Relaxed crystal structures

NiAuIn (P63/mmc), relaxed in r2SCAN:
{"group": "P6_3/mmc", "cell": {"a": 4.46, "c": 5.581}, "sites": [["Au", "2a", 0, 0, 0], ["In", "2c", "1/3", "2/3", 0.25], ["Ni", "2d", "1/3", "2/3", 0.75]]}

ThNi2In (Pmma), relaxed in r2SCAN:
{"group": "Pmma", "cell": {"a": 5.251, "b": 4.041, "c": 7.144}, "sites": [["Th", "2e", 0.25, 0, 0.2471], ["Ni", "2b", 0, 0.5, 0], ["Ni", "2e", 0.25, 0, 0.8651], ["In", "2f", 0.25, 0.5, 0.6389]]}

DyNi4In6 (I-42m), relaxed in r2SCAN:
{"group": "I-42m", "cell": {"a": 6.624, "c": 9.506}, "sites": [["Dy", "2a", 0, 0, 0], ["Ni", "8i", 0.1653, 0.1653, 0.4315], ["In", "4c", 0, 0.5, 0], ["In", "8i", 0.1793, 0.1793, 0.7111]]}

DyNi4In6 (P-6m2), relaxed in r2SCAN:
{"group": "P-6m2", "cell": {"a": 7.415, "c": 4.227}, "sites": [["Dy", "1a", 0, 0, 0], ["Ni", "1c", "1/3", "2/3", 0], ["Ni", "3k", 0.7846, 0.2154, 0.5], ["In", "3k", 0.191, 0.809, 0.5], ["In", "3j", 0.533, 0.467, 0]]}

LaNi4In6 (I-42m), relaxed in r2SCAN:
{"group": "I-42m", "cell": {"a": 6.726, "c": 9.517}, "sites": [["La", "2a", 0, 0, 0], ["Ni", "8i", 0.1626, 0.1626, 0.4282], ["In", "4c", 0, 0.5, 0], ["In", "8i", 0.1829, 0.1829, 0.7066]]}

ThNi2In (Fm-3m), relaxed in r2SCAN:
{"group": "Fm-3m", "cell": {"a": 6.661}, "sites": [["Th", "4a", 0, 0, 0], ["In", "4b", 0.5, 0.5, 0.5], ["Ni", "8c", 0.25, 0.25, 0.25]]}

Sr3Ni2In3 (Cmcm), no spin, relaxed in r2SCAN:
{"group": "Cmcm", "cell": {"a": 4.405, "b": 11.799, "c": 16.558}, "sites": [["Sr", "8f", 0, 0.4438, 0.1062], ["Sr", "4c", 0, 0.1464, 0.25], ["Ni", "8f", 0, 0.7344, 0.1109], ["In", "8f", 0, 0.1685, 0.0391], ["In", "4c", 0, 0.849, 0.25]]}
